Relaxed surfaces of Hf6Ga2Ir (P-62m)

Miller indices refer to the conventional cell with roughly a = 7.8 Å, c = 3.3 Å. A slab's termination, or an adsorbate's site, needn't be the most stable one. Unless it was free, the lattice is the bulk crystal's, which may come from another functional.

A (11-20) slab (4 Ga, 12 Hf and 2 Ir atoms), relaxed in RPBE with the first 9 atoms held:
18
Lattice="3.3942 0 0 0 13.7305 0 0 0 22.0836" pbc="T T F"
Hf 1.697 1.84 6.44
Hf 1.697 11.89 6.44
Ir 0 0 7.155
Ga 1.697 4.641 7.366
Ga 1.697 9.09 7.366
Hf 0 6.865 8.093
Hf 0 2.737 8.87
Hf 0 10.994 8.87
Hf 1.697 0 9.37
Hf 1.697 5.095 10.236
Hf 1.697 8.635 10.236
Ga 1.697 2.27 11.258
Ir 0 6.865 11.335
Ga 1.697 11.46 11.258
Hf 0 0 11.875
Hf 0 4.139 12.681
Hf 0 9.591 12.681
Hf 1.697 6.865 13.336

A (11-20) slab (4 Ga, 12 Hf and 2 Ir atoms), relaxed in RPBE with the first 9 atoms held:
18
Lattice="3.3942 0 0 0 13.7305 0 0 0 22.0836" pbc="T T F"
Hf 1.697 6.865 6.315
Hf 0 4.151 6.918
Hf 0 9.579 6.918
Hf 0 0 7.716
Ga 1.697 2.288 8.33
Ir 0 6.865 8.33
Ga 1.697 11.442 8.33
Hf 1.697 5.064 9.37
Hf 1.697 8.667 9.37
Hf 1.697 0 10.272
Hf 0 2.704 10.692
Hf 0 11.027 10.692
Hf 0 6.865 11.535
Ga 1.697 4.628 12.208
Ga 1.697 9.103 12.208
Ir 0 0 12.471
Hf 1.697 1.858 13.148
Hf 1.697 11.873 13.148

A (11-20) slab with O added as an adsorbate (8 Ga, 24 Hf, 4 Ir and 1 O atoms), relaxed in RPBE with the first 18 atoms held:
37
Lattice="6.7884 0 0 0 13.7305 0 0 0 22.0836" pbc="T T F"
Hf 1.697 1.84 6.44
Hf 5.091 1.84 6.44
Hf 1.697 11.89 6.44
Hf 5.091 11.89 6.44
Ir 0 0 7.155
Ir 3.394 0 7.155
Ga 1.697 4.641 7.366
Ga 5.091 4.641 7.366
Ga 1.697 9.09 7.366
Ga 5.091 9.09 7.366
Hf 0 6.865 8.093
Hf 3.394 6.865 8.093
Hf 0 2.737 8.87
Hf 3.394 2.737 8.87
Hf 0 10.994 8.87
Hf 3.394 10.994 8.87
Hf 1.697 0 9.37
Hf 5.091 0 9.37
Hf 1.697 5.102 10.145
Hf 5.091 5.163 10.241
Hf 5.091 8.601 10.29
Hf 1.697 8.655 10.295
Ga 1.697 11.503 11.245
Ga 5.091 11.5 11.22
Ga 1.697 2.3 11.256
Ga 5.091 2.345 11.285
Ir 0.076 6.806 11.431
Ir 3.319 6.806 11.431
Hf 3.403 0.035 11.87
Hf 6.779 0.035 11.87
Hf 0.079 4.228 12.693
Hf 3.315 4.228 12.693
Hf 3.426 9.713 12.702
Hf 6.757 9.713 12.702
Hf 5.091 7.191 13.312
Hf 1.697 6.977 13.503
O 1.697 4.88 13.867

A (11-20) slab with O added as an adsorbate (8 Ga, 24 Hf, 4 Ir and 1 O atoms), relaxed in RPBE with the first 18 atoms held:
37
Lattice="6.7884 0 0 0 13.7305 0 0 0 22.0836" pbc="T T F"
Hf 1.697 1.84 6.44
Hf 5.091 1.84 6.44
Hf 1.697 11.89 6.44
Hf 5.091 11.89 6.44
Ir 0 0 7.155
Ir 3.394 0 7.155
Ga 1.697 4.641 7.366
Ga 5.091 4.641 7.366
Ga 1.697 9.09 7.366
Ga 5.091 9.09 7.366
Hf 0 6.865 8.093
Hf 3.394 6.865 8.093
Hf 0 2.737 8.87
Hf 3.394 2.737 8.87
Hf 0 10.994 8.87
Hf 3.394 10.994 8.87
Hf 1.697 0 9.37
Hf 5.091 0 9.37
Hf 1.71 8.638 10.149
Hf 5.08 8.583 10.203
Hf 1.686 5.115 10.306
Hf 5.109 5.164 10.337
Ga 1.672 2.203 11.218
Ga 5.113 2.211 11.22
Ga 1.717 11.421 11.27
Ga 5.074 11.403 11.276
Ir 0.072 6.961 11.472
Ir 3.32 6.956 11.535
Hf 3.399 13.711 11.871
Hf 6.783 13.67 11.877
Hf 3.376 3.957 12.625
Hf 3.365 9.417 12.632
Hf 0.032 9.46 12.586
Hf 0.005 3.932 12.788
Hf 5.125 6.441 13.45
Hf 1.654 6.408 13.561
O 6.752 5.388 14.306

A (11-20) slab with CO added as an adsorbate (1 C, 8 Ga, 24 Hf, 4 Ir and 1 O atoms), relaxed in RPBE with the first 18 atoms held:
38
Lattice="6.7884 0 0 0 13.7305 0 0 0 22.0836" pbc="T T F"
Hf 1.697 1.84 6.44
Hf 5.091 1.84 6.44
Hf 1.697 11.89 6.44
Hf 5.091 11.89 6.44
Ir 0 0 7.155
Ir 3.394 0 7.155
Ga 1.697 4.641 7.366
Ga 5.091 4.641 7.366
Ga 1.697 9.09 7.366
Ga 5.091 9.09 7.366
Hf 0 6.865 8.093
Hf 3.394 6.865 8.093
Hf 0 2.737 8.87
Hf 3.394 2.737 8.87
Hf 0 10.994 8.87
Hf 3.394 10.994 8.87
Hf 1.697 0 9.37
Hf 5.091 0 9.37
Hf 1.695 5.16 10.196
Hf 5.115 5.113 10.251
Hf 1.686 8.635 10.31
Hf 5.074 8.649 10.265
Ga 1.692 11.49 11.248
Ga 5.083 11.501 11.225
Ga 1.701 2.301 11.254
Ga 5.1 2.319 11.311
Ir 3.413 6.816 11.357
Ir 6.755 6.867 11.384
Hf 3.401 0.025 11.871
Hf 6.781 0.021 11.869
Hf 3.431 9.688 12.699
Hf 6.723 9.693 12.708
Hf 0.148 4.195 12.787
Hf 3.329 4.176 12.757
Hf 1.689 6.998 13.408
Hf 5.055 7.13 13.375
C 1.64 4.845 14.064
O 2.835 5.37 14.562

A (11-20) slab with CO added as an adsorbate (1 C, 8 Ga, 24 Hf, 4 Ir and 1 O atoms), relaxed in RPBE with the first 18 atoms held:
38
Lattice="6.7884 0 0 0 13.7305 0 0 0 22.0836" pbc="T T F"
Hf 1.697 1.84 6.44
Hf 5.091 1.84 6.44
Hf 1.697 11.89 6.44
Hf 5.091 11.89 6.44
Ir 0 0 7.155
Ir 3.394 0 7.155
Ga 1.697 4.641 7.366
Ga 5.091 4.641 7.366
Ga 1.697 9.09 7.366
Ga 5.091 9.09 7.366
Hf 0 6.865 8.093
Hf 3.394 6.865 8.093
Hf 0 2.737 8.87
Hf 3.394 2.737 8.87
Hf 0 10.994 8.87
Hf 3.394 10.994 8.87
Hf 1.697 0 9.37
Hf 5.091 0 9.37
Hf 5.098 8.651 10.13
Hf 5.077 5.081 10.327
Hf 1.753 8.523 10.263
Hf 1.688 5.221 10.365
Ga 1.767 2.218 11.209
Ga 4.98 2.214 11.245
Ga 1.679 11.393 11.266
Ga 5.122 11.427 11.256
Ir 6.653 6.955 11.48
Ir 3.634 6.982 11.602
Hf 3.386 13.636 11.875
Hf 0.002 13.698 11.86
Hf 3.463 9.476 12.602
Hf 6.775 9.45 12.592
Hf 0.009 3.841 12.672
Hf 3.255 4.006 12.808
Hf 1.72 6.627 13.361
Hf 5.343 6.268 13.694
O 1.508 4.516 14.24
C 0.268 5.222 14.397

A (11-20) slab (8 Ga, 24 Hf and 4 Ir atoms), relaxed in RPBE with the first 18 atoms held:
36
Lattice="6.7884 0 0 0 13.7305 0 0 0 22.0836" pbc="T T F"
Hf 1.697 1.84 6.44
Hf 5.091 1.84 6.44
Hf 1.697 11.89 6.44
Hf 5.091 11.89 6.44
Ir 0 0 7.155
Ir 3.394 0 7.155
Ga 1.697 4.641 7.366
Ga 5.091 4.641 7.366
Ga 1.697 9.09 7.366
Ga 5.091 9.09 7.366
Hf 0 6.865 8.093
Hf 3.394 6.865 8.093
Hf 0 2.737 8.87
Hf 3.394 2.737 8.87
Hf 0 10.994 8.87
Hf 3.394 10.994 8.87
Hf 1.697 0 9.37
Hf 5.091 0 9.37
Hf 5.092 5.095 10.247
Hf 1.696 8.625 10.223
Hf 5.091 8.625 10.227
Hf 1.697 5.093 10.252
Ga 1.697 2.263 11.263
Ga 5.092 2.258 11.255
Ir 0 6.873 11.334
Ir 3.393 6.873 11.337
Ga 5.091 11.446 11.264
Ga 1.697 11.452 11.256
Hf 0 13.715 11.876
Hf 3.394 13.715 11.877
Hf 3.412 4.122 12.694
Hf 6.772 4.122 12.696
Hf 0.019 9.57 12.667
Hf 3.374 9.57 12.666
Hf 1.696 6.826 13.341
Hf 5.093 6.782 13.34

A (11-21) slab (6 Ga, 18 Hf and 3 Ir atoms), relaxed in RPBE with the first 9 atoms held:
27
Lattice="8.6234 0 0 -2.3077 8.3089 0 0 0 21.4453" pbc="T T F"
Ir 1.336 1.758 10.078
Hf 6.028 7.93 10.142
Hf 4.125 5.426 10.601
Hf 3.916 2.175 10.691
Hf 1.048 4.355 10.691
Hf 7.054 2.458 11.106
Hf 0.481 7.455 11.106
Ga 6.984 5.406 11.367
Ga 3.34 8.176 11.367
Ir 6.227 8.193 7.58
Hf 4.687 6.166 7.703
Hf 2.549 0.389 8.203
Hf -0.308 2.56 8.203
Hf 2.783 3.661 8.278
Hf 5.796 0.704 8.66
Ga 5.665 3.635 8.664
Hf -0.873 5.773 8.66
Ga 1.986 6.431 8.664
Hf 0.927 1.219 12.719
Ir 2.602 3.423 12.793
Hf 5.175 3.954 13.186
Hf 2.425 6.045 13.186
Hf 5.438 7.154 13.17
Hf 4.008 0.966 13.494
Hf -0.142 4.12 13.494
Ga 6.801 1.504 13.876
Ga -0.371 6.955 13.876

A (11-21) slab (6 Ga, 18 Hf and 3 Ir atoms), relaxed in RPBE with the first 14 atoms held:
27
Lattice="8.6234 0 0 -2.3077 8.3089 0 0 0 21.4453" pbc="T T F"
Ir 6.227 8.193 6.33
Hf 4.687 6.166 6.453
Hf 2.549 0.389 6.953
Hf -0.308 2.56 6.953
Hf 2.783 3.661 7.028
Hf 5.796 0.704 7.41
Ga 5.665 3.635 7.414
Hf -0.873 5.773 7.41
Ga 1.986 6.431 7.414
Ir 1.336 1.758 8.828
Hf 6.028 7.93 8.892
Hf 3.916 2.175 9.441
Hf 1.048 4.355 9.441
Hf 4.125 5.426 9.351
Hf 7.014 2.537 9.786
Hf 0.568 7.437 9.786
Ga 7.015 5.469 10.225
Ga 3.392 8.223 10.225
Hf 0.916 1.205 11.445
Ir 2.592 3.41 11.556
Hf 5.168 3.967 11.944
Hf 2.439 6.041 11.944
Hf 5.442 7.16 11.984
Hf 3.982 0.98 12.264
Hf -0.121 4.099 12.264
Ga 6.791 1.535 12.596
Ga -0.339 6.954 12.596

A (11-21) slab (6 Ga, 18 Hf and 3 Ir atoms), relaxed in RPBE with the first 15 atoms held:
27
Lattice="8.6234 0 0 -2.3077 8.3089 0 0 0 21.4453" pbc="T T F"
Ga 6.801 1.504 6.319
Ga -0.371 6.955 6.319
Hf 4.008 0.966 6.701
Hf -0.142 4.12 6.701
Hf 5.175 3.954 7.009
Hf 2.425 6.045 7.009
Hf 5.438 7.154 7.025
Ir 2.602 3.423 7.402
Hf 0.927 1.219 7.476
Ga 6.984 5.406 8.828
Ga 3.34 8.176 8.828
Hf 7.054 2.458 9.089
Hf 0.481 7.455 9.089
Hf 3.916 2.175 9.505
Hf 1.048 4.355 9.505
Hf 4.111 5.408 9.667
Ir 1.338 1.76 10.113
Hf 6.015 7.913 10.106
Hf 5.784 0.691 11.544
Hf -0.882 5.758 11.544
Ga 5.661 3.618 11.555
Ga 1.971 6.423 11.555
Hf 2.776 3.652 11.92
Hf 2.532 0.377 11.993
Hf -0.315 2.54 11.993
Hf 4.681 6.158 12.528
Ir 6.222 8.186 12.657

A (11-21) slab with O added as an adsorbate (6 Ga, 18 Hf, 3 Ir and 1 O atoms), relaxed in RPBE with the first 14 atoms held:
28
Lattice="8.6234 0 0 -2.3077 8.3089 0 0 0 21.4453" pbc="T T F"
Ir 6.227 8.193 6.33
Hf 4.687 6.166 6.453
Hf 2.549 0.389 6.953
Hf -0.308 2.56 6.953
Hf 2.783 3.661 7.028
Hf 5.796 0.704 7.41
Ga 5.665 3.635 7.414
Hf -0.873 5.773 7.41
Ga 1.986 6.431 7.414
Ir 1.336 1.758 8.828
Hf 6.028 7.93 8.892
Hf 3.916 2.175 9.441
Hf 1.048 4.355 9.441
Hf 4.125 5.426 9.351
Hf 7.015 2.561 9.775
Hf 0.591 7.444 9.775
Ga 6.998 5.484 10.265
Ga 3.412 8.21 10.265
Hf 0.962 1.266 11.432
Ir 2.576 3.389 11.524
Hf 5.141 4.049 12.077
Hf 2.526 6.037 12.077
Hf 5.474 7.201 12.097
Hf 3.988 1.021 12.272
Hf -0.083 4.116 12.272
Ga 6.806 1.592 12.56
Ga -0.287 6.984 12.56
O 4.391 5.777 13.076

A (11-21) slab with O added as an adsorbate (6 Ga, 18 Hf, 3 Ir and 1 O atoms), relaxed in RPBE with the first 15 atoms held:
28
Lattice="8.6234 0 0 -2.3077 8.3089 0 0 0 21.4453" pbc="T T F"
Ga 6.801 1.504 6.319
Ga -0.371 6.955 6.319
Hf 4.008 0.966 6.701
Hf -0.142 4.12 6.701
Hf 5.175 3.954 7.009
Hf 2.425 6.045 7.009
Hf 5.438 7.154 7.025
Ir 2.602 3.423 7.402
Hf 0.927 1.219 7.476
Ga 6.984 5.406 8.828
Ga 3.34 8.176 8.828
Hf 7.054 2.458 9.089
Hf 0.481 7.455 9.089
Hf 3.916 2.175 9.505
Hf 1.048 4.355 9.505
Hf 4.126 5.431 9.577
Ir 1.32 1.742 9.998
Hf 6.018 7.926 10.088
Ga 5.717 3.584 11.545
Ga 1.921 6.452 11.532
Hf 5.757 0.667 11.556
Hf -0.909 5.749 11.592
Hf 2.807 3.679 11.999
Hf 2.486 0.53 12.089
Hf -0.147 2.508 12.071
Hf 4.607 6.104 12.484
Ir 6.217 7.964 12.649
O 1.743 2.292 13.075

A (11-21) slab with O added as an adsorbate (6 Ga, 18 Hf, 3 Ir and 1 O atoms), relaxed in RPBE with the first 15 atoms held:
28
Lattice="8.6234 0 0 -2.3077 8.3089 0 0 0 21.4453" pbc="T T F"
Ga 6.801 1.504 6.319
Ga -0.371 6.955 6.319
Hf 4.008 0.966 6.701
Hf -0.142 4.12 6.701
Hf 5.175 3.954 7.009
Hf 2.425 6.045 7.009
Hf 5.438 7.154 7.025
Ir 2.602 3.423 7.402
Hf 0.927 1.219 7.476
Ga 6.984 5.406 8.828
Ga 3.34 8.176 8.828
Hf 7.054 2.458 9.089
Hf 0.481 7.455 9.089
Hf 3.916 2.175 9.505
Hf 1.048 4.355 9.505
Hf 4.13 5.433 9.586
Ir 1.339 1.76 10.142
Hf 6.029 7.931 10.065
Ga 5.743 3.689 11.395
Ga 2.018 6.523 11.392
Hf 5.813 0.719 11.538
Hf -0.864 5.794 11.54
Hf 2.554 0.384 12.004
Hf -0.314 2.562 12.003
Hf 2.783 3.665 12.119
Ir 6.237 8.198 12.607
Hf 4.647 6.115 12.666
O 3.573 4.714 13.574

A (11-21) slab with CO added as an adsorbate (1 C, 6 Ga, 18 Hf, 3 Ir and 1 O atoms), relaxed in RPBE with the first 15 atoms held:
29
Lattice="8.6234 0 0 -2.3077 8.3089 0 0 0 21.4453" pbc="T T F"
Ga 6.801 1.504 6.319
Ga -0.371 6.955 6.319
Hf 4.008 0.966 6.701
Hf -0.142 4.12 6.701
Hf 5.175 3.954 7.009
Hf 2.425 6.045 7.009
Hf 5.438 7.154 7.025
Ir 2.602 3.423 7.402
Hf 0.927 1.219 7.476
Ga 6.984 5.406 8.828
Ga 3.34 8.176 8.828
Hf 7.054 2.458 9.089
Hf 0.481 7.455 9.089
Hf 3.916 2.175 9.505
Hf 1.048 4.355 9.505
Hf 4.132 5.439 9.607
Ir 1.337 1.741 10.086
Hf 5.986 7.945 10.055
Ga 5.687 3.587 11.535
Hf -0.989 5.798 11.525
Hf 5.762 0.652 11.596
Ga 1.947 6.437 11.605
Hf 2.466 0.379 11.942
Hf 2.831 3.635 12.024
Hf -0.278 2.638 12.062
C 0.78 4.695 12.143
Hf 4.678 6.121 12.503
Ir 6.059 8.252 12.611
O 1.116 3.742 13.239
